Relaxed structures from a DFT study of B at the Σ3 (112)[1-10] symmetric tilt grain boundary in bcc W

They can include metastable forms and reference structures, such as a clean host or a free molecule. Learned potentials proposed many of the starting structures, and made any amorphous part.

A periodic cell (1 B and 120 W atoms), relaxed in r2SCAN with the first 18 atoms held:
121
Lattice="8.9633 0 0 4.4816 8.2333 0 0 0 26.0521" pbc="T T T"
W 4.482 0.479 0
W 8.963 0.479 0
W 4.482 3.223 0
W 8.963 3.223 0
W 4.482 5.967 0
W 8.963 5.967 0
W 2.241 2.288 1.37
W 6.722 2.288 1.37
W 6.722 5.033 1.37
W 11.204 5.033 1.37
W 6.722 7.777 1.37
W 11.204 7.777 1.37
W 2.241 2.288 24.682
W 6.722 2.288 24.682
W 6.722 5.033 24.682
W 11.204 5.033 24.682
W 6.722 7.777 24.682
W 11.204 7.777 24.682
W 4.481 1.378 2.625
W 8.963 1.379 2.625
W 4.481 4.123 2.625
W 8.963 4.123 2.625
W 4.481 6.867 2.625
W 8.963 6.867 2.625
W 2.24 0.449 3.921
W 6.722 0.449 3.92
W 2.239 3.194 3.92
W 6.721 3.194 3.921
W 6.721 5.937 3.92
W 11.203 5.937 3.921
W 4.48 2.281 5.204
W 8.961 2.281 5.204
W 4.48 5.026 5.205
W 8.962 5.026 5.205
W 4.479 7.77 5.203
W 8.963 7.77 5.203
W 2.24 1.367 6.491
W 6.721 1.371 6.5
W 2.24 4.113 6.496
W 6.721 4.113 6.499
W 6.721 6.855 6.494
W 11.203 6.861 6.497
W 4.484 0.454 7.79
W 8.96 0.454 7.789
W 4.481 3.202 7.789
W 8.963 3.202 7.789
W 4.479 5.943 7.789
W 8.965 5.944 7.789
W 6.722 7.759 9.046
W 2.24 2.279 9.066
W 6.721 2.288 9.086
W 6.722 5.029 9.078
W 11.203 5.046 9.063
W 11.203 7.784 9.081
W 4.482 1.362 10.368
W 8.961 1.362 10.368
W 4.494 4.112 10.369
W 8.95 4.113 10.369
W 4.484 6.849 10.379
W 8.959 6.849 10.38
W 2.24 3.332 11.528
W 2.239 0.4 11.57
W 11.203 5.989 11.645
W 6.721 0.458 11.65
W 6.722 3.19 11.656
W 6.721 5.908 11.654
B 2.239 1.891 13.026
W 4.463 2.215 13.026
W 8.981 2.213 13.025
W 4.466 5.004 13.025
W 8.976 5.005 13.025
W 4.47 7.706 13.026
W 8.971 7.708 13.026
W 6.721 0.463 14.401
W 6.721 3.196 14.395
W 6.721 5.914 14.398
W 11.202 5.993 14.407
W 2.24 0.405 14.484
W 2.241 3.336 14.521
W 4.482 1.365 15.683
W 8.961 1.365 15.684
W 4.494 4.116 15.682
W 8.95 4.115 15.682
W 4.484 6.852 15.672
W 8.959 6.852 15.671
W 2.24 2.282 16.986
W 6.722 2.292 16.966
W 6.722 5.032 16.974
W 11.204 5.049 16.989
W 6.722 7.761 17.006
W 11.204 7.787 16.971
W 4.484 0.456 18.262
W 8.96 0.456 18.262
W 4.482 3.204 18.262
W 8.963 3.204 18.263
W 4.479 5.945 18.262
W 8.965 5.946 18.263
W 2.24 1.369 19.561
W 6.721 1.373 19.551
W 2.239 4.115 19.556
W 6.721 4.115 19.553
W 6.722 6.858 19.558
W 11.203 6.862 19.555
W 4.481 2.283 20.848
W 8.961 2.282 20.848
W 4.48 5.027 20.847
W 8.961 5.028 20.847
W 4.479 7.772 20.849
W 8.963 7.772 20.849
W 6.721 0.45 22.131
W 2.239 0.451 22.131
W 2.239 3.194 22.132
W 6.721 3.195 22.131
W 6.721 5.938 22.132
W 11.203 5.938 22.131
W 4.481 1.379 23.427
W 8.962 1.38 23.427
W 4.48 4.124 23.427
W 8.962 4.124 23.427
W 4.48 6.868 23.427
W 8.963 6.868 23.427

A periodic cell (1 B and 120 W atoms), relaxed in r2SCAN with the first 18 atoms held:
121
Lattice="8.9633 0 0 4.4816 8.2333 0 0 0 26.0521" pbc="T T T"
W 4.482 0.479 0
W 8.963 0.479 0
W 4.482 3.223 0
W 8.963 3.223 0
W 4.482 5.967 0
W 8.963 5.967 0
W 2.241 2.288 1.37
W 6.722 2.288 1.37
W 6.722 5.033 1.37
W 11.204 5.033 1.37
W 6.722 7.777 1.37
W 11.204 7.777 1.37
W 2.241 2.288 24.682
W 6.722 2.288 24.682
W 6.722 5.033 24.682
W 11.204 5.033 24.682
W 6.722 7.777 24.682
W 11.204 7.777 24.682
W 4.482 1.4 2.627
W 8.964 1.4 2.625
W 4.482 4.144 2.626
W 8.964 4.145 2.625
W 4.482 6.888 2.624
W 8.964 6.889 2.626
W 2.242 0.486 3.92
W 6.722 0.486 3.92
W 2.242 3.234 3.921
W 6.722 3.234 3.921
W 6.723 5.977 3.923
W 11.204 5.977 3.923
W 4.481 2.338 5.207
W 8.963 2.339 5.198
W 4.482 5.082 5.208
W 8.963 5.087 5.203
W 4.482 7.821 5.199
W 8.964 7.827 5.211
W 2.247 1.444 6.49
W 6.718 1.445 6.49
W 6.722 4.192 6.498
W 11.207 4.192 6.499
W 6.727 6.927 6.501
W 11.202 6.928 6.501
W 8.965 0.524 7.746
W 4.484 0.538 7.802
W 4.483 3.293 7.794
W 8.965 3.319 7.756
W 4.484 6.026 7.797
W 8.965 6.042 7.804
W 2.281 2.406 9.062
W 6.685 2.407 9.062
W 6.716 5.149 9.098
W 11.214 5.149 9.098
W 6.721 7.884 9.085
W 11.21 7.884 9.085
W 8.964 1.658 10.122
W 4.484 1.448 10.395
W 4.483 4.191 10.407
W 8.965 4.269 10.386
W 4.484 6.953 10.409
W 8.965 6.963 10.413
W 2.237 3.316 11.64
W 6.73 3.316 11.641
B 8.965 0.468 11.738
W 2.206 0.575 11.661
W 6.76 0.575 11.66
W 6.721 6.051 11.69
W 11.209 6.053 11.689
W 4.482 2.192 13.049
W 8.964 2.227 13.046
W 4.483 4.883 13.076
W 8.965 4.981 13.064
W 8.964 7.697 13.076
W 4.483 7.508 13.334
W 2.25 0.311 14.416
W 6.715 0.311 14.417
W 2.235 3.06 14.389
W 6.731 3.06 14.388
W 6.737 5.786 14.432
W 11.191 5.786 14.431
W 8.964 1.246 15.696
W 4.483 1.256 15.679
W 4.483 3.98 15.688
W 8.965 3.986 15.682
W 8.965 6.744 15.684
W 4.483 6.711 15.771
W 2.24 2.183 16.972
W 6.726 2.183 16.972
W 6.73 4.922 16.983
W 11.2 4.922 16.982
W 6.731 7.674 16.989
W 11.199 7.674 16.989
W 4.483 0.374 18.266
W 8.965 0.374 18.274
W 4.483 3.114 18.267
W 8.965 3.116 18.264
W 4.483 5.854 18.289
W 8.964 5.858 18.266
W 2.241 1.3 19.555
W 6.723 1.3 19.555
W 2.24 4.041 19.557
W 6.724 4.041 19.556
W 6.725 6.787 19.561
W 11.202 6.787 19.561
W 4.481 2.229 20.852
W 8.962 2.229 20.853
W 4.481 4.972 20.858
W 8.962 4.973 20.853
W 4.48 7.719 20.856
W 8.962 7.718 20.852
W 2.239 0.412 22.134
W 6.721 0.413 22.134
W 2.24 3.156 22.133
W 6.721 3.156 22.134
W 6.722 5.901 22.134
W 11.202 5.901 22.134
W 4.481 1.359 23.428
W 8.963 1.361 23.428
W 4.481 4.103 23.431
W 8.963 4.104 23.429
W 4.481 6.849 23.429
W 8.962 6.849 23.428

A periodic cell (1 B and 120 W atoms), relaxed in r2SCAN with the first 18 atoms held:
121
Lattice="8.9633 0 0 4.4816 8.2333 0 0 0 26.0521" pbc="T T T"
W 4.482 0.479 0
W 8.963 0.479 0
W 4.482 3.223 0
W 8.963 3.223 0
W 4.482 5.967 0
W 8.963 5.967 0
W 2.241 2.288 1.37
W 6.722 2.288 1.37
W 6.722 5.033 1.37
W 11.204 5.033 1.37
W 6.722 7.777 1.37
W 11.204 7.777 1.37
W 2.241 2.288 24.682
W 6.722 2.288 24.682
W 6.722 5.033 24.682
W 11.204 5.033 24.682
W 6.722 7.777 24.682
W 11.204 7.777 24.682
W 4.488 1.375 2.626
W 8.97 1.375 2.628
W 4.488 4.12 2.625
W 8.97 4.12 2.627
W 4.487 6.864 2.627
W 8.97 6.864 2.627
W 2.253 0.444 3.922
W 6.736 0.444 3.923
W 2.253 3.188 3.921
W 6.735 3.188 3.922
W 6.735 5.931 3.92
W 11.217 5.932 3.923
W 4.501 2.273 5.204
W 8.982 2.273 5.208
W 4.498 5.017 5.207
W 8.983 5.014 5.21
W 4.498 7.763 5.208
W 8.984 7.761 5.202
W 2.266 1.36 6.495
W 6.754 1.361 6.503
W 2.266 4.1 6.503
W 6.749 4.1 6.499
W 6.744 6.842 6.486
W 11.231 6.848 6.503
W 4.523 0.44 7.779
W 8.995 0.45 7.808
W 4.513 3.19 7.788
W 8.996 3.183 7.814
W 4.506 5.933 7.792
W 9.001 5.926 7.792
W 6.76 7.735 9.015
W 2.278 2.263 9.08
W 6.767 2.276 9.085
W 6.75 5.016 9.071
W 11.237 5.023 9.078
W 11.253 7.778 9.089
W 4.546 1.364 10.342
W 4.495 4.111 10.362
W 8.975 4.098 10.398
W 4.52 6.848 10.386
W 9.029 6.812 10.357
W 9.031 1.359 10.469
W 2.468 0.268 11.487
W 2.247 3.234 11.604
W 6.67 3.206 11.637
W 6.744 0.45 11.661
W 6.735 5.888 11.656
W 11.228 5.961 11.654
B 1.414 1.514 12.687
W 4.429 2.256 13.009
W 4.445 5.022 13.022
W 8.942 5.061 13.034
W 9.005 7.748 13.034
W 4.518 7.821 13.022
W 8.631 2.405 13.199
W 2.235 0.457 14.448
W 6.696 0.481 14.427
W 2.165 3.203 14.379
W 6.585 3.275 14.436
W 6.691 5.982 14.402
W 11.184 5.973 14.399
W 4.444 1.385 15.669
W 8.907 1.389 15.715
W 4.421 4.134 15.672
W 8.916 4.144 15.688
W 4.45 6.878 15.661
W 8.935 6.869 15.677
W 2.203 2.31 16.964
W 6.678 2.314 16.986
W 6.683 5.06 16.976
W 11.168 5.051 16.962
W 6.693 7.793 16.988
W 11.169 7.796 16.973
W 4.455 0.474 18.259
W 8.935 0.471 18.261
W 4.447 3.219 18.256
W 8.933 3.222 18.262
W 4.448 5.963 18.254
W 8.935 5.964 18.262
W 11.178 4.129 19.549
W 11.179 6.871 19.548
W 2.216 1.385 19.551
W 6.697 1.383 19.555
W 6.695 4.129 19.552
W 6.696 6.873 19.553
W 4.461 2.293 20.845
W 8.944 2.293 20.844
W 4.461 5.037 20.844
W 8.944 5.038 20.845
W 4.462 7.781 20.846
W 8.943 7.781 20.846
W 2.226 0.457 22.129
W 6.708 0.456 22.129
W 2.226 3.201 22.129
W 6.708 3.202 22.13
W 6.708 5.946 22.13
W 11.19 5.945 22.128
W 4.474 1.383 23.425
W 8.956 1.383 23.426
W 4.474 4.127 23.425
W 8.957 4.127 23.425
W 4.474 6.872 23.425
W 8.956 6.872 23.425

A periodic cell (1 B and 120 W atoms), relaxed in r2SCAN with the first 18 atoms held:
121
Lattice="8.9633 0 0 4.4816 8.2333 0 0 0 26.0521" pbc="T T T"
W 4.482 0.479 0
W 8.963 0.479 0
W 4.482 3.223 0
W 8.963 3.223 0
W 4.482 5.967 0
W 8.963 5.967 0
W 2.241 2.288 1.37
W 6.722 2.288 1.37
W 6.722 5.033 1.37
W 11.204 5.033 1.37
W 6.722 7.777 1.37
W 11.204 7.777 1.37
W 2.241 2.288 24.682
W 6.722 2.288 24.682
W 6.722 5.033 24.682
W 11.204 5.033 24.682
W 6.722 7.777 24.682
W 11.204 7.777 24.682
W 4.486 1.383 2.629
W 8.967 1.385 2.627
W 4.487 4.128 2.629
W 8.967 4.13 2.627
W 4.486 6.873 2.626
W 8.967 6.873 2.628
W 2.251 0.459 3.922
W 6.73 0.46 3.924
W 2.249 3.204 3.922
W 6.731 3.204 3.927
W 6.732 5.947 3.926
W 11.21 5.949 3.924
W 4.498 2.299 5.212
W 8.975 2.3 5.207
W 4.492 5.041 5.208
W 8.973 5.039 5.213
W 4.492 7.783 5.199
W 8.976 7.784 5.213
W 2.267 1.389 6.489
W 6.737 1.392 6.505
W 2.256 4.139 6.499
W 6.741 4.133 6.517
W 6.744 6.872 6.501
W 11.213 6.878 6.5
W 8.987 0.46 7.747
W 4.514 0.49 7.802
W 4.504 3.235 7.797
W 8.985 3.22 7.801
W 4.498 5.97 7.791
W 8.982 5.964 7.81
W 2.293 2.336 9.056
W 6.753 2.333 9.13
W 6.723 5.08 9.119
W 11.2 5.072 9.083
W 6.781 7.803 9.062
W 11.225 7.812 9.085
W 9.179 1.241 10.255
W 4.51 1.436 10.411
W 8.943 4.13 10.413
W 4.428 4.177 10.37
W 4.468 6.865 10.388
W 8.991 6.912 10.389
B 7.768 2.384 11.116
W 6.737 0.535 11.649
W 2.291 0.532 11.658
W 2.221 3.252 11.658
W 11.169 5.992 11.665
W 6.723 6.149 11.65
W 6.444 3.616 11.939
W 8.919 2.27 13.008
W 4.466 7.753 13.041
W 4.405 2.245 13.082
W 4.389 5.016 13.094
W 8.955 5.031 13.061
W 8.949 7.764 13.059
W 2.205 0.417 14.401
W 6.7 0.417 14.397
W 2.193 3.166 14.409
W 6.689 5.879 14.386
W 11.174 5.927 14.41
W 6.682 3.144 14.489
W 4.447 1.33 15.689
W 8.937 1.334 15.668
W 4.44 4.084 15.693
W 8.944 4.082 15.681
W 4.455 6.831 15.675
W 8.929 6.826 15.675
W 2.214 2.263 16.971
W 6.701 2.256 16.987
W 6.696 5.011 16.974
W 11.175 5.013 16.974
W 6.695 7.75 16.965
W 11.181 7.753 16.974
W 4.459 0.436 18.259
W 8.944 0.438 18.258
W 4.459 3.182 18.264
W 8.944 3.183 18.258
W 4.461 5.928 18.258
W 8.94 5.928 18.256
W 2.223 1.352 19.549
W 6.704 6.844 19.55
W 6.705 1.354 19.555
W 6.706 4.1 19.55
W 11.186 4.098 19.551
W 11.186 6.843 19.55
W 4.467 2.27 20.847
W 8.949 2.271 20.847
W 4.467 5.015 20.846
W 8.949 5.015 20.845
W 4.468 7.759 20.845
W 8.948 7.759 20.847
W 2.23 0.441 22.13
W 6.712 0.44 22.13
W 2.23 3.185 22.13
W 6.712 3.186 22.131
W 6.712 5.93 22.13
W 11.194 5.93 22.129
W 4.476 1.376 23.426
W 8.957 1.375 23.426
W 4.476 4.12 23.426
W 8.958 4.12 23.426
W 4.476 6.864 23.425
W 8.957 6.864 23.424

A periodic cell (1 B and 120 W atoms), relaxed in r2SCAN with the first 18 atoms held:
121
Lattice="8.9633 0 0 4.4816 8.2333 0 0 0 26.0521" pbc="T T T"
W 4.482 0.479 0
W 8.963 0.479 0
W 4.482 3.223 0
W 8.963 3.223 0
W 4.482 5.967 0
W 8.963 5.967 0
W 2.241 2.288 1.37
W 6.722 2.288 1.37
W 6.722 5.033 1.37
W 11.204 5.033 1.37
W 6.722 7.777 1.37
W 11.204 7.777 1.37
W 2.241 2.288 24.682
W 6.722 2.288 24.682
W 6.722 5.033 24.682
W 11.204 5.033 24.682
W 6.722 7.777 24.682
W 11.204 7.777 24.682
W 4.482 1.38 2.623
W 8.962 1.381 2.623
W 4.482 4.128 2.623
W 8.962 4.128 2.623
W 4.48 6.872 2.626
W 8.964 6.872 2.627
W 2.24 0.449 3.912
W 6.722 0.457 3.924
W 2.24 3.201 3.913
W 6.721 3.2 3.918
W 6.721 5.944 3.919
W 11.203 5.949 3.915
W 4.485 2.292 5.194
W 8.957 2.292 5.194
W 4.484 5.04 5.203
W 8.959 5.04 5.203
W 4.479 7.774 5.207
W 8.963 7.774 5.207
W 2.24 1.364 6.449
W 6.722 1.372 6.503
W 6.722 4.13 6.495
W 11.203 4.158 6.464
W 6.722 6.865 6.508
W 11.204 6.877 6.507
W 4.479 0.467 7.799
W 8.966 0.467 7.799
W 4.517 3.222 7.769
W 8.927 3.223 7.769
W 4.489 5.965 7.808
W 8.955 5.964 7.807
W 2.241 2.463 8.827
W 6.722 2.277 9.083
W 6.721 5.013 9.094
W 11.203 5.087 9.088
W 6.722 7.786 9.119
W 11.203 7.79 9.105
W 4.439 1.329 10.412
W 9.004 1.329 10.413
W 4.473 4.077 10.38
W 8.97 4.077 10.38
W 4.485 6.812 10.422
W 8.958 6.812 10.422
B 2.24 1.316 10.462
W 6.722 3.105 11.647
W 2.24 3.158 11.636
W 6.722 0.421 11.664
W 6.722 5.789 11.676
W 11.204 5.907 11.661
W 2.241 0.107 12.048
W 4.461 4.933 13.041
W 8.981 4.933 13.041
W 4.486 2.218 13.061
W 8.956 2.219 13.06
W 4.399 7.68 13.082
W 9.045 7.68 13.082
W 6.721 0.43 14.432
W 2.241 3.165 14.418
W 6.721 3.189 14.396
W 11.203 5.894 14.426
W 6.722 5.958 14.397
W 2.241 0.451 14.566
W 4.504 1.35 15.704
W 8.94 1.35 15.704
W 4.486 4.09 15.681
W 8.958 4.09 15.68
W 4.48 6.828 15.696
W 8.964 6.827 15.696
W 2.241 2.287 16.999
W 6.723 2.281 16.979
W 6.722 5.02 16.97
W 11.204 5.014 16.978
W 6.723 7.756 17.014
W 11.204 7.758 16.984
W 4.485 0.446 18.275
W 8.96 0.446 18.274
W 4.484 3.191 18.268
W 8.961 3.191 18.268
W 4.481 5.932 18.27
W 8.964 5.931 18.269
W 2.24 1.362 19.564
W 6.721 1.36 19.559
W 2.24 4.106 19.562
W 6.722 4.104 19.557
W 6.722 6.846 19.566
W 11.203 6.847 19.558
W 4.48 2.276 20.852
W 8.962 2.276 20.852
W 4.48 5.019 20.853
W 8.962 5.02 20.853
W 4.479 7.764 20.854
W 8.962 7.764 20.854
W 2.24 0.444 22.136
W 6.721 0.445 22.133
W 2.239 3.189 22.135
W 6.721 3.189 22.133
W 6.721 5.932 22.134
W 11.203 5.933 22.134
W 4.481 1.377 23.429
W 8.962 1.377 23.429
W 4.481 4.12 23.428
W 8.963 4.121 23.428
W 4.481 6.865 23.429
W 8.963 6.866 23.43

A periodic cell (1 B and 120 W atoms), relaxed in r2SCAN with the first 18 atoms held:
121
Lattice="8.9633 0 0 4.4816 8.2333 0 0 0 26.0521" pbc="T T T"
W 4.482 0.479 0
W 8.963 0.479 0
W 4.482 3.223 0
W 8.963 3.223 0
W 4.482 5.967 0
W 8.963 5.967 0
W 2.241 2.288 1.37
W 6.722 2.288 1.37
W 6.722 5.033 1.37
W 11.204 5.033 1.37
W 6.722 7.777 1.37
W 11.204 7.777 1.37
W 2.241 2.288 24.682
W 6.722 2.288 24.682
W 6.722 5.033 24.682
W 11.204 5.033 24.682
W 6.722 7.777 24.682
W 11.204 7.777 24.682
W 4.481 1.382 2.63
W 8.962 1.378 2.616
W 4.481 4.128 2.625
W 8.962 4.13 2.618
W 4.481 6.871 2.627
W 8.962 6.878 2.62
W 2.242 0.452 3.925
W 6.719 0.452 3.924
W 2.245 3.202 3.913
W 6.715 3.202 3.913
W 6.718 5.951 3.92
W 11.206 5.95 3.92
W 4.48 2.284 5.212
W 8.961 2.273 5.154
W 4.479 5.041 5.206
W 8.961 5.07 5.169
W 4.48 7.776 5.212
W 8.961 7.788 5.217
W 2.237 1.38 6.507
W 6.723 1.38 6.507
W 2.282 4.137 6.479
W 6.678 4.137 6.479
W 6.711 6.878 6.519
W 11.212 6.878 6.519
W 8.963 3.395 7.525
W 4.48 0.466 7.826
W 8.962 0.461 7.843
W 4.48 3.19 7.814
W 4.48 5.929 7.821
W 8.961 6.001 7.807
B 8.961 2.237 9.135
W 2.208 2.257 9.116
W 6.75 2.258 9.116
W 6.726 5.005 9.092
W 11.196 5.005 9.092
W 6.718 7.742 9.134
W 11.204 7.742 9.134
W 4.479 1.313 10.419
W 4.479 4.031 10.406
W 8.961 4.041 10.395
W 4.48 6.728 10.424
W 8.961 6.801 10.409
W 8.96 1.092 10.75
W 2.293 0.354 11.73
W 6.665 0.353 11.73
W 2.238 3.122 11.695
W 6.721 3.121 11.697
W 6.727 5.851 11.685
W 11.195 5.851 11.686
W 4.479 2.219 13.061
W 8.96 2.248 13.123
W 4.478 4.954 13.053
W 8.96 4.966 13.061
W 4.479 7.686 13.11
W 8.96 7.694 13.064
W 2.233 0.432 14.444
W 6.725 0.432 14.444
W 2.245 3.184 14.436
W 6.713 3.184 14.436
W 6.724 5.921 14.426
W 11.197 5.922 14.426
W 4.479 1.342 15.69
W 8.961 1.346 15.714
W 4.479 4.089 15.688
W 8.961 4.092 15.696
W 4.479 6.828 15.691
W 8.961 6.833 15.691
W 2.24 2.279 16.988
W 6.719 2.279 16.988
W 6.721 5.022 16.984
W 11.203 5.022 16.984
W 6.721 7.764 16.987
W 11.202 7.764 16.987
W 4.48 0.446 18.269
W 8.962 0.445 18.271
W 4.48 3.191 18.268
W 8.962 3.193 18.272
W 4.48 5.934 18.268
W 8.962 5.936 18.269
W 2.239 1.361 19.561
W 6.72 1.361 19.561
W 2.238 4.106 19.561
W 6.721 4.106 19.561
W 6.721 6.85 19.561
W 11.202 6.85 19.561
W 4.479 2.276 20.852
W 8.961 2.276 20.853
W 4.479 5.02 20.852
W 8.961 5.021 20.853
W 4.479 7.765 20.853
W 8.96 7.765 20.852
W 2.239 0.445 22.134
W 6.72 0.445 22.134
W 2.239 3.189 22.135
W 6.721 3.189 22.135
W 6.72 5.934 22.134
W 11.202 5.934 22.134
W 4.481 1.377 23.429
W 8.962 1.377 23.428
W 4.481 4.121 23.428
W 8.962 4.122 23.428
W 4.481 6.866 23.428
W 8.962 6.866 23.428

A periodic cell (1 B and 119 W atoms), relaxed in r2SCAN with the first 18 atoms held:
120
Lattice="8.9633 0 0 4.4816 8.2333 0 0 0 26.0521" pbc="T T T"
W 4.482 0.479 0
W 8.963 0.479 0
W 4.482 3.223 0
W 8.963 3.223 0
W 4.482 5.967 0
W 8.963 5.967 0
W 2.241 2.288 1.37
W 6.722 2.288 1.37
W 6.722 5.033 1.37
W 11.204 5.033 1.37
W 6.722 7.777 1.37
W 11.204 7.777 1.37
W 2.241 2.288 24.682
W 6.722 2.288 24.682
W 6.722 5.033 24.682
W 11.204 5.033 24.682
W 6.722 7.777 24.682
W 11.204 7.777 24.682
W 4.482 1.379 2.638
W 8.964 1.379 2.638
W 4.482 4.123 2.638
W 8.963 4.122 2.636
W 4.482 6.867 2.638
W 8.963 6.867 2.637
W 2.241 0.448 3.941
W 6.723 0.449 3.937
W 2.242 3.193 3.938
W 6.723 3.193 3.939
W 6.724 5.938 3.938
W 11.204 5.936 3.938
W 4.481 2.28 5.229
W 8.964 2.281 5.228
W 4.484 5.026 5.231
W 8.963 5.026 5.228
W 4.483 7.771 5.229
W 8.964 7.772 5.227
W 2.245 1.366 6.527
W 6.725 1.368 6.53
W 2.245 4.106 6.535
W 6.721 4.111 6.528
W 6.725 6.859 6.528
W 11.207 6.857 6.523
W 4.484 0.458 7.83
W 8.968 0.457 7.834
W 4.485 3.198 7.826
W 8.97 3.201 7.822
W 4.486 5.947 7.821
W 8.966 5.942 7.813
W 2.235 2.274 9.145
W 6.733 2.287 9.114
W 6.725 5.032 9.11
W 11.212 5.037 9.11
W 6.733 7.779 9.138
W 11.209 7.771 9.108
W 4.459 1.34 10.427
W 8.978 1.353 10.425
W 4.482 4.1 10.406
W 8.961 4.099 10.406
W 8.974 6.832 10.395
W 4.495 6.861 10.416
B 2.73 0.019 11.4
W 6.719 0.448 11.649
W 2.235 3.177 11.664
W 6.721 3.215 11.661
W 11.206 5.908 11.672
W 6.729 5.986 11.661
W 4.497 2.297 13.013
W 8.939 2.284 13
W 4.489 5.025 13.03
W 8.95 5.025 13.029
W 4.487 7.772 13.014
W 8.934 7.781 12.991
W 2.234 0.481 14.215
W 6.726 0.469 14.375
W 2.239 3.223 14.373
W 6.717 3.207 14.392
W 6.721 5.949 14.392
W 11.198 5.98 14.387
W 4.47 1.373 15.633
W 8.974 1.379 15.637
W 4.477 4.124 15.65
W 8.963 4.122 15.648
W 4.487 6.875 15.63
W 8.956 6.873 15.633
W 2.239 2.293 16.912
W 6.72 2.299 16.937
W 6.721 5.048 16.947
W 11.203 5.054 16.94
W 6.72 7.794 16.906
W 11.203 7.797 16.938
W 4.478 0.471 18.22
W 8.965 0.471 18.221
W 4.478 3.215 18.227
W 8.965 3.215 18.228
W 4.482 5.962 18.228
W 8.961 5.962 18.228
W 2.24 1.377 19.52
W 6.721 1.38 19.525
W 6.721 4.124 19.525
W 11.202 4.121 19.521
W 6.721 6.873 19.522
W 11.203 6.87 19.527
W 4.479 2.29 20.823
W 8.961 2.29 20.823
W 4.481 5.036 20.824
W 8.961 5.037 20.824
W 4.48 7.78 20.823
W 8.961 7.78 20.823
W 2.239 0.457 22.112
W 6.721 0.455 22.116
W 2.239 3.2 22.113
W 6.721 3.2 22.114
W 6.721 5.944 22.112
W 11.202 5.943 22.114
W 4.481 1.383 23.413
W 8.963 1.383 23.414
W 4.481 4.127 23.415
W 8.962 4.127 23.415
W 4.481 6.872 23.414
W 8.962 6.872 23.414

A periodic cell (120 W atoms), relaxed in r2SCAN with the first 18 atoms held:
120
Lattice="8.9633 0 0 4.4816 8.2333 0 0 0 26.0521" pbc="T T T"
W 4.482 0.479 0
W 8.963 0.479 0
W 4.482 3.223 0
W 8.963 3.223 0
W 4.482 5.967 0
W 8.963 5.967 0
W 2.241 2.288 1.37
W 6.722 2.288 1.37
W 6.722 5.033 1.37
W 11.204 5.033 1.37
W 6.722 7.777 1.37
W 11.204 7.777 1.37
W 2.241 2.288 24.682
W 6.722 2.288 24.682
W 6.722 5.033 24.682
W 11.204 5.033 24.682
W 6.722 7.777 24.682
W 11.204 7.777 24.682
W 4.482 1.379 2.632
W 8.964 1.379 2.632
W 4.482 4.124 2.632
W 8.963 4.124 2.632
W 4.482 6.868 2.632
W 8.963 6.868 2.632
W 2.241 0.45 3.929
W 6.723 0.45 3.929
W 2.241 3.194 3.929
W 6.723 3.194 3.929
W 6.723 5.939 3.929
W 11.204 5.939 3.929
W 4.482 2.283 5.217
W 8.963 2.283 5.217
W 4.482 5.027 5.217
W 8.963 5.027 5.217
W 4.482 7.771 5.217
W 8.963 7.771 5.217
W 2.242 1.37 6.513
W 6.724 1.37 6.513
W 2.242 4.115 6.513
W 6.724 4.115 6.513
W 6.724 6.859 6.513
W 11.205 6.859 6.513
W 4.484 0.458 7.809
W 8.965 0.458 7.809
W 4.484 3.203 7.809
W 8.965 3.203 7.809
W 4.484 5.947 7.809
W 8.965 5.947 7.809
W 2.243 2.291 9.097
W 6.725 2.291 9.097
W 6.725 5.035 9.097
W 11.206 5.035 9.097
W 6.725 7.779 9.097
W 11.206 7.779 9.097
W 4.484 1.362 10.394
W 8.965 1.362 10.394
W 4.484 4.106 10.394
W 8.965 4.106 10.394
W 4.484 6.85 10.394
W 8.966 6.85 10.394
W 2.244 0.452 11.656
W 6.725 0.452 11.656
W 2.243 3.196 11.656
W 6.725 3.196 11.656
W 6.725 5.941 11.656
W 11.207 5.941 11.656
W 4.484 2.265 13.025
W 8.965 2.265 13.025
W 4.484 5.009 13.025
W 8.965 5.009 13.025
W 4.484 7.754 13.025
W 8.966 7.754 13.025
W 2.243 0.458 14.395
W 6.724 0.458 14.395
W 2.243 3.202 14.395
W 6.724 3.202 14.395
W 6.724 5.946 14.395
W 11.206 5.946 14.395
W 4.484 1.365 15.658
W 8.965 1.365 15.658
W 4.484 4.109 15.657
W 8.965 4.109 15.657
W 4.484 6.854 15.658
W 8.965 6.854 15.658
W 2.243 2.294 16.955
W 6.725 2.294 16.955
W 6.725 5.039 16.955
W 11.206 5.039 16.955
W 6.725 7.783 16.955
W 11.206 7.783 16.955
W 4.484 0.461 18.242
W 8.965 0.461 18.242
W 4.484 3.205 18.242
W 8.965 3.205 18.242
W 4.484 5.95 18.242
W 8.965 5.95 18.242
W 2.242 1.373 19.539
W 6.723 1.373 19.539
W 2.242 4.117 19.539
W 6.723 4.117 19.539
W 6.723 6.862 19.539
W 11.205 6.862 19.539
W 4.481 2.285 20.835
W 8.963 2.285 20.835
W 4.481 5.029 20.835
W 8.963 5.029 20.835
W 4.481 7.774 20.835
W 8.963 7.774 20.835
W 2.24 0.451 22.122
W 6.722 0.451 22.122
W 2.24 3.196 22.123
W 6.722 3.196 22.122
W 6.722 5.94 22.122
W 11.204 5.94 22.122
W 4.481 1.38 23.42
W 8.963 1.38 23.42
W 4.481 4.125 23.42
W 8.963 4.125 23.42
W 4.481 6.869 23.42
W 8.963 6.869 23.42
